Relaxed structures: amorphous Sn51Zn24Hf14In11 oxide

A learned potential made each cell by melting and quenching, and DFT then relaxed it at 0 K.

A cell of the glass, with its volume free (Hf5In4O63Sn19Zn9), relaxed in r2SCAN+rVV10:
100
Lattice="10.9273 0 0 0 10.9273 0 0 0 10.9273" pbc="T T T"
O 5.242 6.456 0.069
Zn 4.682 9.579 0.344
O 10.626 6.581 0.44
O 7.35 2.925 0.493
O 10.157 4.077 0.479
Sn 7.71 0.99 0.618
O 0.575 8.978 0.638
O 7.868 5.55 0.694
O 1.501 2.9 0.794
Zn 3.423 6.737 0.812
Hf 0.978 5.088 1.219
O 8.787 10.32 1.238
O 3.656 0.286 1.261
O 3.284 8.528 1.275
O 0.804 0.403 1.537
Sn 6.658 6.897 1.467
O 6.209 8.832 1.489
Sn 8.579 3.959 1.755
O 3.014 5.154 1.846
Sn 10.414 7.798 2.018
Sn 2.005 9.786 2.086
O 9.495 2.137 2.403
O 5.042 2.918 2.355
O 6.702 0.655 2.535
O 8.46 7.848 2.461
Sn 0.723 2.119 2.554
O 0.894 6.554 2.693
Hf 4.561 1.12 2.927
Hf 7.527 9.638 2.91
O 5.934 5.823 3.019
O 0.53 4.037 3.085
Sn 4.17 4.415 3.233
O 0.413 9.127 3.287
O 7.425 3.456 3.404
O 9.092 5.341 3.36
O 2.866 2.573 3.619
O 3.143 10.463 3.578
Hf 8.263 1.699 4.076
O 8.789 10.654 4.194
O 0.789 1.144 4.311
Zn 1.849 6.735 4.326
O 6.173 9.259 4.285
Sn 7.286 5.216 4.512
O 3.397 5.639 4.587
Sn 10.386 4.525 4.738
Zn 10.708 10.418 4.651
O 4.731 1.043 4.907
O 9.614 2.644 5.147
O 5.656 4.281 5.36
Sn 2.139 2.146 5.51
O 7.346 6.947 5.496
In 3.194 9.977 5.549
O 0.37 6.119 5.645
O 2.12 8.19 5.584
O 7.246 2.035 5.809
O 0.894 3.64 5.99
O 8.709 4.787 6.081
Sn 6.292 8.551 6.092
Sn 5.338 2.363 6.218
O 3.564 3.236 6.516
In 4.182 5.43 6.489
O 0.1 10.05 6.524
O 2.42 0.593 6.702
O 9.403 8.182 6.688
Sn 0.529 7.98 6.833
O 4.789 9.763 6.778
O 5.199 7.183 7.103
Hf 8.657 2.806 7.174
Zn 8.628 6.493 7.173
O 7.225 9.705 7.503
Sn 0.746 4.82 7.624
Sn 9.254 9.987 7.612
O 9.177 1.009 7.656
O 2.547 5.669 7.759
O 5.529 1.525 7.972
O 10.734 6.483 8.209
O 10.068 3.764 8.322
Zn 1.916 10.499 8.364
O 1.45 8.627 8.502
O 7.413 3.441 8.607
O 4.986 5.056 8.59
Sn 5.452 10.543 8.551
O 1.642 3.441 8.912
O 7.654 6.49 8.852
Sn 5.738 6.903 9.045
Sn 3.244 4.542 9.42
O 9.782 9.377 9.436
O 3.62 10.782 9.417
Zn 5.983 2.613 9.648
O 5.457 8.798 9.59
O 0.993 0.713 9.762
Zn 8.08 4.827 9.779
Zn 0.335 7.64 9.822
In 10.887 2.671 9.974
O 6.248 0.513 10.302
O 4.172 3.001 10.263
O 9.401 1.294 10.467
O 2.127 5.784 10.514
In 2.868 1.437 10.616
Sn 10.479 10.584 10.877

A cell of the glass, with its volume free (Hf5In4O63Sn19Zn9), relaxed in r2SCAN+rVV10:
100
Lattice="10.8464 0 0 0 10.8464 0 0 0 10.8464" pbc="T T T"
Zn 0.711 0.711 0.139
O 3.963 6.194 0.402
Sn 10.834 8.541 0.402
Sn 8.208 0.344 0.512
O 4.439 8.879 0.578
O 1.534 9.758 0.742
O 0.724 5.043 0.853
O 9.596 9.925 1.333
O 6.177 5.275 1.386
Zn 3.38 1.763 1.456
O 1.206 1.623 1.707
O 3.587 3.684 1.661
Sn 2.535 5.394 1.652
Hf 5.612 7.383 1.717
O 9.093 1.817 1.849
O 5.969 2.361 2.105
In 3.056 9.426 2.135
O 10.525 7.744 2.244
O 7.527 7.731 2.342
Zn 10.599 5.811 2.505
O 7.38 10.772 2.497
Sn 5.306 4.115 2.749
O 2.992 7.138 2.685
O 4.031 0.487 2.911
Hf 8.954 8.951 3.042
Sn 10.732 1.359 3.15
Sn 7.594 2.095 3.187
O 4.875 8.752 3.217
O 1.369 4.926 3.333
O 5.601 6.327 3.561
O 9.286 5.372 3.816
Zn 7.524 6.218 3.768
O 1.872 10.142 3.773
Sn 5.962 10.273 3.921
O 6.931 3.914 4.009
O 3.848 4.772 3.967
O 10.146 10.479 4.018
O 1.352 1.994 4.433
O 9.276 2.2 4.424
Hf 3.842 6.744 4.544
O 7.541 9.238 4.621
Sn 2.978 0.726 4.703
Hf 2.194 3.893 4.806
O 9.944 7.957 4.781
O 6.825 1.183 4.876
Sn 0.66 9.242 5.079
O 3.815 2.483 5.195
O 2.307 8.077 5.394
O 4.675 10.511 5.497
Sn 9.684 5.644 5.737
O 7.763 6.563 5.819
Zn 6.876 4.106 5.903
O 0.48 4.263 5.935
O 2.783 5.535 6.04
Zn 5.369 1.662 6.144
O 4.901 7.765 6.069
Sn 8.624 1.795 6.29
In 8.602 8.842 6.347
O 8.751 4.022 6.589
O 5.421 4.992 6.631
O 2.378 10.778 6.557
Sn 3.604 9.148 6.823
O 10.631 9.509 6.833
Zn 1.466 6.72 7.063
O 8.436 0.027 7.225
Sn 6.231 6.751 7.239
O 10.38 1.778 7.312
O 6.982 2.48 7.287
O 10.402 6.546 7.346
O 2.432 2.704 7.777
Sn 0.598 3.428 7.76
In 3.672 4.658 7.836
O 4.791 1.452 7.943
O 7.224 8.441 7.877
O 2.481 8.006 8.011
Sn 10.164 10.782 8.382
Zn 8.42 4.322 8.561
O 1.68 5.124 8.564
Hf 3.004 0.838 8.679
O 7.475 6.006 8.708
O 4.748 6.457 8.712
O 4.151 9.828 8.719
O 1.122 0.308 9.127
Sn 6.045 2.359 9.17
O 10.21 4.048 9.206
O 9.842 9.035 9.447
O 4.669 3.828 9.48
Sn 8.059 7.886 9.678
Sn 0.245 5.738 9.876
In 3.397 7.819 9.856
O 7.23 3.743 9.969
O 9.613 0.95 10.071
Sn 5.848 5.328 10.219
Zn 5.466 10.13 10.23
O 1.377 7.313 10.427
O 6.447 0.994 10.503
O 3.48 1.147 10.512
O 9.528 6.799 10.615
O 7.34 9.53 10.584
O 6.435 7.207 10.686

A cell of the glass, with its volume free (Hf5In4O63Sn19Zn9), relaxed in r2SCAN+rVV10:
100
Lattice="10.7529 0 0 0 10.7529 0 0 0 10.7529" pbc="T T T"
Zn 6.38 3.852 0.123
O 2.463 3.029 0.16
O 2.186 5.739 0.193
Zn 9.693 6.884 0.331
Sn 2.7 7.642 0.449
Sn 9.218 10.072 0.411
Zn 1.637 10.504 0.512
Sn 3.979 1.653 0.667
O 7.715 6.334 0.774
O 4.715 8.147 1.036
Zn 3.519 4.643 1.215
O 7.624 3.223 1.339
O 1.486 8.82 1.538
Sn 6.149 9.689 1.476
O 10.663 5.609 1.639
O 7.803 0.097 1.675
Sn 9.382 4.064 1.667
O 4.872 3.225 1.793
O 2.447 0.983 1.933
O 9.324 8.182 1.858
Zn 1.312 2.514 1.971
O 10.416 10.654 2.001
O 5.042 0.434 2.057
O 2.977 6.63 2.269
O 10.278 2.578 2.547
Sn 7.785 6.93 2.733
O 2.332 3.965 2.78
O 5.808 6.064 2.757
Hf 6.335 4.059 3.026
O 6.666 8.62 3.074
Sn 0.043 9.017 3.101
In 9.03 1.036 3.199
O 8.249 4.997 3.154
Sn 1.343 5.668 3.265
Zn 3.117 0.052 3.471
Zn 5.826 1.244 3.721
Sn 4.329 7.157 3.689
O 7.425 2.376 3.933
O 3.354 8.957 4.093
O 0.512 7.383 4.159
Zn 3.494 3.326 4.291
O 9.138 9.813 4.298
O 10.751 4.785 4.424
O 4.079 1.416 4.531
O 5.29 3.919 4.582
O 2.986 5.875 4.615
O 8.398 7.25 4.645
O 1.005 10.183 4.559
O 6.181 10.632 5.087
O 9.608 1.571 5.215
O 5.537 7.58 5.179
Hf 7.289 8.993 5.242
Sn 9.869 6.147 5.525
O 2.223 3.563 5.804
Sn 8.127 2.726 5.896
Hf 2.414 9.2 5.918
Sn 10.235 10.532 6.004
O 2.664 0.429 6.348
O 8.586 4.643 6.297
Hf 4.814 0.699 6.474
Sn 2.638 5.413 6.564
O 6.393 2.153 6.724
O 2.922 7.428 6.785
O 8.534 9.936 6.821
O 0.721 6.015 6.883
O 0.602 8.968 6.887
O 4.733 5.463 7.046
O 4.2 9.509 6.978
Sn 1.97 2.12 7.12
O 6.652 8.435 7.055
Sn 4.94 7.471 7.168
O 9.286 7.122 7.322
O 0.324 0.91 7.472
O 3.906 2.247 7.689
O 8.728 2.333 7.845
O 5.866 0.123 8.266
In 8.478 5.233 8.326
Sn 0.355 7.511 8.299
O 0.787 3.083 8.422
O 2.697 4.802 8.503
In 8.025 8.694 8.48
In 4.69 4.05 8.6
Sn 6.926 1.727 8.733
O 6.939 3.864 8.938
O 7.173 6.701 8.905
Zn 4.386 9.827 9.04
Hf 10.16 1.737 9.152
O 4.668 7.857 9.178
O 10.391 5.834 9.449
O 1.792 8.213 9.506
O 8.39 0.688 9.762
O 9.652 8.524 9.801
Sn 1.213 4.412 9.86
O 5.369 2.273 10.056
O 0.1 0.247 10.262
O 3.432 10.73 10.4
O 5.02 5.234 10.547
Sn 6.019 7.011 10.485
O 10.249 3.366 10.575
O 7.038 8.956 10.59

A cell of the glass, with its volume free (Hf6In4O65Sn19Zn9), relaxed in r2SCAN+rVV10:
103
Lattice="10.7745 0 0 0 10.7745 0 0 0 10.7745" pbc="T T T"
Sn 5.469 8.586 0.011
In 8.42 9.712 0.143
O 9.586 2.547 0.179
Sn 0.813 9.05 0.218
O 2.841 4.823 0.346
O 8.069 4.789 0.328
Zn 4.729 3.533 0.544
O 5.371 10.588 0.627
O 7.393 7.993 0.853
O 10.276 10.604 0.876
O 6.473 2.799 0.964
Sn 1.479 6.163 1.049
O 3.818 1.79 1.081
O 2.497 9.715 1.305
O 0.137 7.599 1.424
O 7.791 0.585 1.502
Zn 4.468 6.051 1.636
Hf 2.284 3.108 1.853
O 5.047 8.169 1.993
Hf 5.902 1.104 2.216
Sn 9.542 1.352 2.206
O 0.768 1.66 2.246
Sn 7.584 4.297 2.247
O 4.053 4.133 2.3
O 1.252 4.83 2.609
O 6.154 5.693 2.609
O 2.802 6.98 2.615
O 9.103 3.15 2.93
Sn 3.45 9 2.948
In 7.113 7.538 2.957
Zn 9.953 7.447 3.085
O 8.802 8.952 3.129
O 4.329 0.115 3.159
O 8.75 5.801 3.176
O 6.391 3.035 3.484
O 2.534 2.424 3.767
O 9.9 0.489 3.984
Zn 5.055 4.362 4.015
O 1.699 9.659 3.978
O 6.746 0.462 4.063
Sn 1.28 0.875 4.116
Zn 9.857 4.53 4.226
Sn 2.077 5.881 4.317
O 0.461 7.103 4.405
O 7.015 8.57 4.749
O 4.37 8.832 4.782
Hf 8.56 9.918 4.946
O 3.537 4.757 5.035
Hf 4.87 0.114 5.141
Zn 7.163 2.202 5.145
O 0.725 4.567 5.289
Zn 2.327 3.277 5.556
O 6.335 6.115 5.58
O 2.973 0.6 5.653
O 8.479 3.65 5.714
Sn 1.184 8.534 5.671
O 0.709 1.744 5.849
O 2.621 7.185 5.867
O 5.359 1.886 6.001
O 10.177 9.28 5.994
Sn 5.696 7.946 6.104
O 8.233 0.827 6.413
O 9.168 6.221 6.731
O 5.664 9.949 6.778
In 9.718 2.367 6.941
Sn 7.508 5.079 6.867
Zn 0.25 5.539 6.879
O 8.012 8.904 7.125
O 5.642 4.205 7.293
O 2.02 9.529 7.324
Sn 2.004 0.8 7.407
O 2.699 2.91 7.473
O 0.69 7.341 7.565
O 4.642 7.443 7.729
Sn 4.749 2.458 7.818
Sn 9.542 7.888 7.953
Sn 7.224 10.585 7.986
O 0.202 1.249 8.197
O 0.238 4.067 8.218
Hf 2.689 7.833 8.343
O 8.394 3.529 8.465
O 2.893 5.744 8.464
O 6.889 6.086 8.531
O 3.621 0.918 8.684
O 6.247 1.461 8.715
Sn 4.942 5.614 8.653
Hf 2.057 4.054 9.306
O 8.637 0.549 9.408
O 4.345 3.717 9.444
O 9.311 6.548 9.464
O 6.862 9.26 9.491
O 10.035 9.038 9.603
Sn 9.595 4.598 9.726
O 3.855 9.107 9.679
O 1.556 10.599 9.895
Sn 0.042 1.181 10.139
In 7.6 2.268 10.079
O 1.86 7.495 10.224
Zn 7.525 6.536 10.341
O 1.632 2.446 10.537
O 5.156 6.529 10.529
Sn 3.471 0.187 10.611
O 0.531 4.91 10.587

A cell of the glass, with its volume free (Hf5In4O63Sn19Zn9), relaxed in r2SCAN+rVV10:
100
Lattice="10.7595 0 0 0 10.7595 0 0 0 10.7595" pbc="T T T"
In 1.382 6.932 0.135
O 1.937 0.546 0.198
O 0.621 3.259 0.411
Zn 4.142 5.149 0.372
O 0.269 8.701 0.669
Sn 4.944 9.731 0.669
O 3.68 3.207 0.751
Sn 9.984 1.982 1.014
O 6.46 3.384 1.258
Sn 9.336 7.762 1.32
O 8.328 0.918 1.372
O 10.105 5.954 1.509
O 7.485 6.828 1.486
O 5.557 0.659 1.598
O 2.283 5.783 1.552
In 8.194 4.676 1.799
O 3.391 9.362 1.811
Zn 0.719 4.47 1.968
O 4.831 6.339 1.981
Sn 2.245 0.162 2.158
Sn 4.91 2.512 2.153
O 6.249 9.058 2.195
O 0.343 0.903 2.392
O 9.65 3.328 2.582
O 8.933 9.22 2.632
Hf 7.197 0.067 2.78
Sn 6.237 7.221 3.147
O 3.286 1.597 3.154
Hf 3.38 5.812 3.251
O 4.433 4.025 3.503
O 1.845 4.204 3.591
O 7.224 5.295 3.577
O 1.515 9.695 3.608
Sn 10.385 10.192 3.61
O 6.26 1.855 3.667
O 8.957 0.737 4.188
O 1.952 6.798 4.277
Zn 9.557 2.72 4.41
O 4.602 7.32 4.428
O 9.999 5.86 4.533
Zn 2.954 8.553 4.481
Zn 6.252 3.852 4.584
O 6.788 10.207 4.686
Sn 2.957 2.901 4.765
O 7.29 7.617 4.916
O 4.017 10.277 5.06
Hf 0.984 5.252 5.227
Sn 5.482 0.891 5.362
Sn 8.242 5.809 5.423
O 9.978 9.281 5.387
O 0.294 3.28 5.591
O 8.22 3.686 5.553
O 4.858 2.812 5.684
O 2.086 1.391 5.871
O 2.855 4.443 6.046
O 6.249 5.536 6.036
Hf 8.347 10.405 6.04
O 2.003 8.853 6.313
O 7.157 1.311 6.409
Hf 5.849 7.594 6.521
Sn 0.206 8.059 6.656
Sn 2.981 10.505 6.811
O 9.632 1.038 6.918
O 9.185 6.956 6.88
O 1.113 6.293 6.956
Sn 0.652 2.097 7.242
O 7.003 9.556 7.248
O 4.625 0.85 7.281
In 4.844 4.388 7.281
O 4.231 6.463 7.252
Sn 8.27 2.653 7.371
O 4.456 9.055 7.663
O 7.107 4.046 8.128
O 1.626 0.411 8.236
O 9.99 3.281 8.159
O 6.646 7.181 8.243
O 1.916 3.134 8.442
Zn 1.692 5.049 8.367
O 10.424 8.942 8.366
Sn 5.855 10.644 8.54
Zn 9.499 7.045 8.745
Sn 3.656 7.563 8.781
O 4.741 3.209 9.029
O 7.183 1.452 9.138
O 0.164 5.937 9.489
O 2.131 8.515 9.591
O 2.949 5.889 9.662
In 3.088 2.053 9.835
Zn 10.242 4.194 9.843
Sn 0.759 10.023 9.76
O 4.37 0.214 9.883
Sn 6.587 3.421 9.968
O 10.042 0.59 10.165
Sn 6.685 7.219 10.209
O 8.606 7.787 10.214
O 6.692 9.634 10.182
Zn 8.18 0.13 10.313
O 5.97 5.364 10.3
O 4.796 7.92 10.433
O 8.61 3.576 10.715

A cell of the glass, with its volume free (Hf5In4O63Sn19Zn9), relaxed in r2SCAN+rVV10:
100
Lattice="10.8577 0 0 0 10.8577 0 0 0 10.8577" pbc="T T T"
Zn 4.293 0.94 0.147
Hf 1.04 2.216 0.193
Zn 8.464 3.395 0.221
Zn 9.989 10.369 0.416
O 6.494 6.778 0.486
Zn 4.46 7.583 0.512
In 7.026 10.613 0.531
O 10.421 3.688 0.647
O 4.219 5.645 1.011
O 10.442 6.903 1.035
Sn 1.257 8.104 1.07
Sn 8.429 7.114 1.179
O 3.115 8.694 1.263
Sn 6.154 4.959 1.361
O 8.272 5.094 1.524
O 10.805 1.207 1.559
O 7.668 2.352 1.753
O 1.397 5.398 1.804
O 8.649 10.527 1.762
O 5.24 0.438 1.907
O 2.164 2.731 1.959
O 4.991 3.436 2.13
Sn 3.159 4.5 2.241
O 0.505 9.367 2.379
Zn 3.881 9.994 2.502
Zn 10.456 4.699 2.606
O 7.675 8.288 2.564
Sn 9.06 1.319 2.812
Hf 5.97 1.948 3.137
Hf 1.188 1.466 3.249
O 6.334 5.898 3.206
O 2.735 0.321 3.565
O 10.249 2.977 3.672
O 4.325 8.427 3.726
O 9.6 5.914 3.897
Sn 6.267 7.865 3.887
O 7.527 0.975 4.031
O 3.624 5.089 4.048
O 10.408 0.42 4.085
Sn 0.209 9.417 4.322
O 6.847 3.491 4.53
Sn 7.833 5.177 4.515
O 1.314 7.663 4.611
O 4.777 1.669 4.694
O 1.5 2.185 5.074
O 9.63 8.358 5.11
O 6.685 9.386 5.134
O 0.972 5.013 5.327
Sn 3.035 8.62 5.306
O 7.121 6.803 5.464
O 1.641 10.095 5.595
Hf 3.113 1.01 5.667
Zn 7.911 0.983 5.849
Sn 10.733 3.247 5.817
Sn 2.917 5.1 5.847
Sn 10.618 6.624 5.762
Zn 5.629 2.968 6.029
O 4.086 10.141 6.071
O 9.259 4.749 6.166
O 3.572 3.212 6.373
O 3.551 7.03 6.372
Sn 7.99 8.518 6.397
O 9.473 1.926 6.573
Zn 5.76 10.31 6.899
O 8.51 10.372 6.991
O 6.309 1.306 7.146
O 9.185 7.178 7.3
O 6.428 3.957 7.535
O 0.92 7.159 7.469
O 0.777 3.519 7.572
O 2.571 1.117 7.719
O 6.509 8.793 7.783
O 3.115 5.185 7.95
O 10.806 9.983 8.077
In 8.501 4.861 8.159
Hf 9.492 0.733 8.306
Sn 2.587 3.127 8.261
Sn 2.741 7.201 8.404
O 2.93 9.153 8.556
O 6.989 6.171 8.657
Sn 6.409 2.407 8.902
In 10.314 7.96 8.926
In 5.2 5.073 8.964
Sn 1.665 10.578 8.979
O 8.467 2.781 9.09
O 4.385 3.058 9.175
O 0.292 1.303 9.439
O 9.982 5.753 9.394
O 4.529 7.021 9.393
Sn 6.59 7.896 9.523
O 8.593 0.115 9.934
O 1.863 3.823 10.114
O 5.932 1.004 10.152
O 1.705 6.888 10.213
O 8.542 8.191 10.277
O 6.504 4 10.45
O 0.531 9.319 10.464
O 2.496 0.774 10.621
Sn 0.529 5.299 10.699
O 5.685 9.174 10.765
